Relaxed crystal structures

InHfPSe6 (P6322), relaxed in r2SCAN+rVV10:
{"group": "P6_322", "cell": {"a": 6.456, "c": 13.276}, "sites": [["In", "2c", "1/3", "2/3", 0.25], ["Hf", "2b", 0, 0, 0.25], ["P", "2d", "1/3", "2/3", 0.75], ["Se", "12i", 0.0401, 0.3624, 0.8622]]}

InHfPSe6 (P-1), relaxed in r2SCAN+rVV10:
{"group": "P-1", "cell": {"a": 9.378, "b": 7.988, "c": 6.521, "alpha": 89.64, "beta": 97.32, "gamma": 78.09}, "sites": [["Hf", "2i", 0.1543, 0.0897, 0.9372], ["In", "2i", 0.1623, 0.5782, 0.9338], ["P", "2i", 0.4349, 0.2549, 0.8316], ["Se", "2i", -0.0116, 0.3708, 0.7486], ["Se", "2i", 0.0035, 0.8821, 0.746], ["Se", "2i", 0.3492, 0.2653, 0.1379], ["Se", "2i", 0.3222, 0.8022, 0.1774], ["Se", "2i", 0.3381, 0.058, 0.6587], ["Se", "2i", 0.3609, 0.5088, 0.6759]]}

InHfPSe6 (P-1), relaxed in r2SCAN+rVV10:
{"group": "P-1", "cell": {"a": 6.428, "b": 6.472, "c": 23.875, "alpha": 76.58, "beta": 87.44, "gamma": 70.48}, "sites": [["Hf", "2i", 0.0083, 0.6922, 0.064], ["Hf", "2i", 0.5091, 0.1922, 0.0644], ["Se", "2i", 0.254, -0.0192, 0.0209], ["Se", "2i", 0.7518, 0.4816, 0.0209], ["Se", "2i", 0.8848, -0.0106, 0.1323], ["Se", "2i", 0.382, 0.4877, 0.1349], ["Se", "2i", 0.6548, 0.77, 0.1352], ["Se", "2i", 0.1532, 0.2709, 0.1326], ["P", "2i", 1.0555, 0.9503, 0.3056], ["P", "2i", 1.0325, 0.9059, 0.4031], ["In", "2i", 0.4115, 0.2867, 0.3516], ["In", "2i", 0.677, 0.5682, 0.3573], ["Se", "2i", 0.0558, 0.2179, 0.4219], ["Se", "2i", 0.7002, -0.1253, 0.4229], ["Se", "2i", 0.2851, 0.6159, 0.4499], ["Se", "2i", 0.3861, -0.0156, 0.2851], ["Se", "2i", 0.0338, 0.6375, 0.2864], ["Se", "2i", 0.7991, 0.2409, 0.2609]]}

InHfPSe6 (P-1), relaxed in r2SCAN+rVV10:
{"group": "P-1", "cell": {"a": 9.976, "b": 7.689, "c": 7.334, "alpha": 105.55, "beta": 57.24, "gamma": 103.07}, "sites": [["Hf", "2i", 0.1532, 0.1712, 0.0145], ["In", "2i", 0.16, 0.6846, 0.0527], ["P", "2i", 0.4491, 0.5221, 0.1798], ["Se", "2i", 0.1565, 0.3633, 0.7719], ["Se", "2i", 0.1641, 0.8645, 0.76], ["Se", "2i", 0.1856, 0.485, 0.304], ["Se", "2i", 0.1362, 1.0109, 0.3457], ["Se", "2i", 0.4738, 0.1881, 0.7447], ["Se", "2i", 0.4867, 0.6935, 0.7507]]}

InHfPSe6 (C2/m), relaxed in r2SCAN+rVV10:
{"group": "C2/m", "cell": {"a": 6.461, "b": 42.789, "c": 7.082, "beta": 107.27}, "sites": [["Hf", "4g", 0, 0.5409, 0], ["Hf", "4g", 0, 0.7288, 0], ["In", "4g", 0, 0.6398, 0], ["In", "4g", 0, 0.1879, 0], ["P", "8j", 0.0571, 0.0951, 0.1633], ["Se", "4i", 0.8317, 0, 0.115], ["Se", "4i", 0.6124, 0, 0.3253], ["Se", "8j", 0.2801, 0.0559, 0.2656], ["Se", "8j", 0.7478, 0.0885, 0.243], ["Se", "8j", 0.2399, 0.1384, 0.2604], ["Se", "8j", 0.7405, 0.1826, 0.2324], ["Se", "8j", 0.256, 0.2305, 0.2434]]}

InHfPSe6 (P-1), relaxed in r2SCAN+rVV10:
{"group": "P-1", "cell": {"a": 6.46, "b": 21.616, "c": 7.524, "alpha": 72.3, "beta": 68.43, "gamma": 81.46}, "sites": [["Hf", "2i", 0.4694, 0.082, -0.0112], ["Hf", "2i", 0.274, 0.4577, -0.006], ["In", "2i", 0.3728, 0.2812, -0.0276], ["In", "2i", 0.8205, 0.3773, -0.0186], ["P", "2i", 0.8549, 0.1766, 0.1484], ["P", "2i", 0.9741, 0.204, 0.8198], ["Se", "2i", 0.7493, 0.9905, 0.1138], ["Se", "2i", 0.3828, 0.9733, 0.3323], ["Se", "2i", 0.0483, 0.0899, 0.2562], ["Se", "2i", 0.8649, 0.1336, 0.7199], ["Se", "2i", 0.4953, 0.1565, 0.2286], ["Se", "2i", 0.3471, 0.1987, 0.7396], ["Se", "2i", 0.9297, 0.2564, 0.236], ["Se", "2i", 0.821, 0.2999, 0.7174], ["Se", "2i", 0.4025, 0.3433, 0.215], ["Se", "2i", 0.2498, 0.3895, 0.7492], ["Se", "2i", 0.8556, 0.4371, 0.2389], ["Se", "2i", 0.6879, 0.4859, 0.7509]]}

InHfPSe6 (P-1), relaxed in r2SCAN+rVV10:
{"group": "P-1", "cell": {"a": 10.123, "b": 13.802, "c": 7.108, "alpha": 85.86, "beta": 108.54, "gamma": 92.48}, "sites": [["Hf", "2i", 0.3492, 0.0842, 0.9725], ["Hf", "2i", 0.7286, 0.1708, 0.0181], ["In", "2i", 0.4625, 0.3705, -0.0019], ["In", "2i", 0.8068, 0.4467, -0.0067], ["P", "2i", 0.1356, 0.2712, 0.1686], ["P", "2i", 0.0495, 0.282, 0.8369], ["Se", "2i", 0.2346, 0.1337, 0.2705], ["Se", "2i", 0.5496, 0.2055, 0.2086], ["Se", "2i", 0.9447, 0.2868, 0.2588], ["Se", "2i", 0.2866, 0.3913, 0.2674], ["Se", "2i", 0.6645, 0.48, 0.2384], ["Se", "2i", 0.0178, 0.5653, 0.2441], ["Se", "2i", 0.3842, 0.6727, 0.2282], ["Se", "2i", 0.7707, 0.7525, 0.2608], ["Se", "2i", 0.1269, 0.8134, 0.2719], ["Se", "2i", 0.4562, 0.9361, 0.2274], ["Se", "2i", 0.8966, 0.0131, 0.1132], ["Se", "2i", 0.7681, 0.0319, 0.3277]]}

InHfPSe6 (P-1), relaxed in r2SCAN+rVV10:
{"group": "P-1", "cell": {"a": 6.467, "b": 21.597, "c": 11.818, "alpha": 34.81, "beta": 85.17, "gamma": 81.46}, "sites": [["Hf", "2i", 0.4607, 0.0818, -0.0029], ["Hf", "2i", 0.2709, 0.4577, -0.0022], ["In", "2i", 0.3626, 0.2821, -0.0146], ["In", "2i", 0.8166, 0.3712, 0.0035], ["P", "2i", 0.922, 0.1155, 0.1582], ["P", "2i", 0.8909, 0.2646, 0.8284], ["Se", "2i", 0.8041, 0.948, 0.1152], ["Se", "2i", 0.5318, 0.8534, 0.327], ["Se", "2i", 0.163, 0.9886, 0.2707], ["Se", "2i", 0.7266, 0.2368, 0.7205], ["Se", "2i", 0.5988, 0.067, 0.2409], ["Se", "2i", 0.2269, 0.2888, 0.7474], ["Se", "2i", 0.0412, 0.1616, 0.2495], ["Se", "2i", 0.6924, 0.3951, 0.735], ["Se", "2i", 0.4952, 0.2608, 0.2242], ["Se", "2i", 0.1347, 0.4717, 0.7642], ["Se", "2i", 0.9638, 0.3496, 0.2453], ["Se", "2i", 0.5801, 0.5673, 0.7621]]}

InHfPSe6 (P21/c), relaxed in r2SCAN+rVV10:
{"group": "P2_1/a", "cell": {"a": 16.662, "b": 9.912, "c": 9.162, "beta": 138.3}, "sites": [["Hf", "4e", 0.9003, -0.0159, 0.0054], ["P", "4e", 0.7139, 0.2374, -0.0767], ["In", "4e", 0.5076, 0.9874, 0.2228], ["Se", "4e", 0.1428, 1.0701, 0.3464], ["Se", "4e", 0.1074, 0.8439, 0.2369], ["Se", "4e", 0.9106, 0.2381, 0.1502], ["Se", "4e", 0.1969, 0.2751, 0.1404], ["Se", "4e", 0.8943, 0.9134, 0.2826], ["Se", "4e", 0.3429, 0.947, 0.2771]]}

InHfPSe6 (P1), relaxed in r2SCAN+rVV10:
{"group": "P1", "cell": {"a": 7.669, "b": 7.934, "c": 8.081, "alpha": 75.85, "beta": 77.75, "gamma": 92.53}, "sites": [["Hf", "1a", 0, 0, 0], ["Hf", "1a", 0.4704, 0.0342, -0.014], ["In", "1a", 0.1298, 0.2881, 0.3084], ["In", "1a", 0.7807, 0.5414, 0.837], ["P", "1a", 0.1317, 0.883, 0.4982], ["P", "1a", 0.6098, 0.4055, 0.4859], ["Se", "1a", 0.238, 0.2714, 0.9652], ["Se", "1a", 0.2329, 0.7819, 1.0139], ["Se", "1a", 0.7423, 0.2258, 0.0464], ["Se", "1a", 0.7234, 0.8109, -0.0269], ["Se", "1a", 0.9155, 0.9675, 0.3528], ["Se", "1a", 0.4093, 0.9707, 0.3385], ["Se", "1a", 0.8837, 0.5081, 0.3105], ["Se", "1a", 0.4329, 0.4809, 0.2957], ["Se", "1a", 0.1169, 0.0933, 0.6484], ["Se", "1a", 0.6154, 0.1366, 0.6403], ["Se", "1a", 0.1144, 0.6134, 0.6579], ["Se", "1a", 0.5551, 0.6014, 0.6401]]}

InHfPSe6 (P-1), relaxed in r2SCAN+rVV10:
{"group": "P-1", "cell": {"a": 6.622, "b": 7.466, "c": 19.582, "alpha": 89.32, "beta": 86.08, "gamma": 90.21}, "sites": [["Hf", "2i", 0.2497, 0.1251, 0.0005], ["Hf", "2i", 0.2504, 0.6249, -0.0002], ["Se", "2i", 0.5663, 0.1222, 0.0792], ["Se", "2i", 0.5666, 0.6223, 0.0791], ["Se", "2i", 0.0651, 0.3729, 0.08], ["Se", "2i", 0.0643, 0.8715, 0.0787], ["In", "2i", 0.3563, 0.3632, 0.2965], ["In", "2i", 0.7644, 0.8709, 0.3696], ["P", "2i", 0.7494, 0.368, 0.3846], ["P", "2i", 0.3748, 0.8642, 0.2801], ["Se", "2i", 0.4299, 0.3634, 0.4259], ["Se", "2i", 0.7522, 0.3644, 0.2719], ["Se", "2i", 0.6956, 0.8683, 0.2403], ["Se", "2i", 0.3689, 0.8625, 0.393], ["Se", "2i", 0.189, 0.0884, 0.2414], ["Se", "2i", 0.1954, 0.6407, 0.2393], ["Se", "2i", 0.9277, 0.1439, 0.4275], ["Se", "2i", 0.9362, 0.5922, 0.4211]]}

InHfPSe6 (P21/m), no spin, relaxed in r2SCAN+rVV10:
{"group": "P2_1/m", "cell": {"a": 6.403, "b": 7.49, "c": 40.473, "beta": 95.28}, "sites": [["Hf", "4f", 0.0469, 0.0001, 0.0772], ["Hf", "2e", 0.5466, 0.25, 0.0773], ["Hf", "2e", 0.5463, 0.75, 0.0776], ["Se", "4f", 0.4038, 0.0004, 0.1165], ["Se", "2e", 0.9027, 0.25, 0.1157], ["Se", "2e", 0.9045, 0.75, 0.1166], ["Se", "4f", 0.6896, -0.001, 0.0384], ["Se", "2e", 0.1898, 0.25, 0.0382], ["Se", "2e", 0.1901, 0.75, 0.0383], ["Se", "4f", 0.6224, 0.5255, 0.3055], ["Se", "4f", 0.0566, 0.0223, 0.1915], ["In", "2e", 0.744, 0.25, 0.2712], ["P", "2e", 0.2095, 0.25, 0.2195], ["Se", "2e", 0.1574, 0.25, 0.2726], ["Se", "2e", 0.5488, 0.25, 0.2119], ["In", "2e", 0.2202, 0.75, 0.2259], ["P", "2e", 0.7427, 0.75, 0.2769], ["Se", "2e", 0.6294, 0.75, 0.2238], ["Se", "2e", 0.0908, 0.75, 0.2847], ["Se", "4f", 0.7213, 0.5272, 0.474], ["Se", "4f", 0.1555, 0.0272, 0.3583], ["In", "2e", 0.8429, 0.25, 0.4405], ["P", "2e", 0.307, 0.25, 0.3878], ["Se", "2e", 0.2546, 0.25, 0.4408], ["Se", "2e", 0.6478, 0.25, 0.3812], ["In", "2e", 0.3146, 0.75, 0.3919], ["P", "2e", 0.8392, 0.75, 0.4446], ["Se", "2e", 0.7265, 0.75, 0.3915], ["Se", "2e", 0.1878, 0.75, 0.4511]]}

InHfPSe6 (P21/m), relaxed in r2SCAN+rVV10:
{"group": "P2_1/m", "cell": {"a": 6.403, "b": 7.49, "c": 40.39, "beta": 93.8}, "sites": [["In", "2e", 0.0058, 0.25, 0.2259], ["In", "2e", 0.0774, 0.25, 0.3919], ["In", "2e", 0.4024, 0.25, 0.5595], ["In", "2e", 0.4728, 0.25, 0.7288], ["Hf", "2e", 0.4694, 0.25, 0.9228], ["Hf", "2e", 0.5313, 0.25, 0.0776], ["Hf", "4f", 0.0303, 0.5001, 0.0772], ["P", "2e", 0.5343, 0.25, 0.2769], ["P", "2e", 0.6054, 0.25, 0.4446], ["P", "2e", 0.9192, 0.25, 0.6122], ["P", "2e", 0.99, 0.25, 0.7805], ["Se", "2e", 0.1516, 0.25, 0.9618], ["Se", "2e", 0.194, 0.25, 0.2847], ["Se", "2e", 0.2121, 0.25, 0.1166], ["Se", "2e", 0.2632, 0.25, 0.4511], ["Se", "2e", 0.2666, 0.25, 0.6188], ["Se", "2e", 0.3369, 0.25, 0.7881], ["Se", "2e", 0.5945, 0.25, 0.2238], ["Se", "2e", 0.6651, 0.25, 0.3915], ["Se", "2e", 0.787, 0.25, 0.8843], ["Se", "2e", 0.8138, 0.25, 0.5592], ["Se", "2e", 0.8483, 0.25, 0.0383], ["Se", "2e", 0.8848, 0.25, 0.7274], ["Se", "4f", 0.1349, 0.5223, 0.1915], ["Se", "4f", 0.2028, 0.5272, 0.3583], ["Se", "4f", 0.2474, 0.5272, 0.526], ["Se", "4f", 0.2872, 0.0004, 0.8835], ["Se", "4f", 0.3168, 0.5255, 0.6945], ["Se", "4f", 0.3488, 0.001, 0.0384]]}

InHfPSe6 (P-1), relaxed in r2SCAN:
{"group": "P-1", "cell": {"a": 6.502, "b": 21.738, "c": 12.017, "alpha": 35.83, "beta": 85.41, "gamma": 81.46}, "sites": [["Hf", "2i", 0.4603, 0.0818, -0.0025], ["Hf", "2i", 0.271, 0.4581, -0.0021], ["In", "2i", 0.3614, 0.2811, -0.0101], ["In", "2i", 0.8146, 0.374, -0.0014], ["P", "2i", 0.9229, 0.1182, 0.1528], ["P", "2i", 0.8897, 0.2609, 0.8363], ["Se", "2i", 0.8008, 0.9504, 0.1102], ["Se", "2i", 0.533, 0.8585, 0.3157], ["Se", "2i", 0.1632, 0.9943, 0.2596], ["Se", "2i", 0.7259, 0.2313, 0.7329], ["Se", "2i", 0.6013, 0.0716, 0.2311], ["Se", "2i", 0.2238, 0.2838, 0.7593], ["Se", "2i", 0.0385, 0.1659, 0.2404], ["Se", "2i", 0.6909, 0.3888, 0.7468], ["Se", "2i", 0.4981, 0.2663, 0.2146], ["Se", "2i", 0.135, 0.4669, 0.7746], ["Se", "2i", 0.9641, 0.3552, 0.2323], ["Se", "2i", 0.5772, 0.565, 0.7692]]}

InHfPSe6 (C2/m), relaxed in r2SCAN+rVV10:
{"group": "C2/m", "cell": {"a": 38.741, "b": 7.504, "c": 6.609, "beta": 97.58}, "sites": [["In", "4i", 0.1445, 0, 0.7979], ["In", "4i", 0.3117, 0, 0.5823], ["Hf", "2a", 0, 0, 0], ["Hf", "2b", 0, 0.5, 0], ["Hf", "4h", 0, 0.2504, 0.5], ["P", "4i", 0.1916, 0, 0.4291], ["P", "4i", 0.3585, 0, 0.2128], ["Se", "4i", 0.0406, 0, 0.6985], ["Se", "4i", 0.134, 0, 0.3975], ["Se", "4i", 0.2105, 0, 0.7597], ["Se", "4i", 0.301, 0, 0.1825], ["Se", "4i", 0.3779, 0, 0.5421], ["Se", "4i", 0.4601, 0, 0.3009], ["Se", "8j", 0.0402, 0.2493, 0.1994], ["Se", "8j", 0.1203, 0.28, 0.9628], ["Se", "8j", 0.2138, 0.219, 0.2583]]}
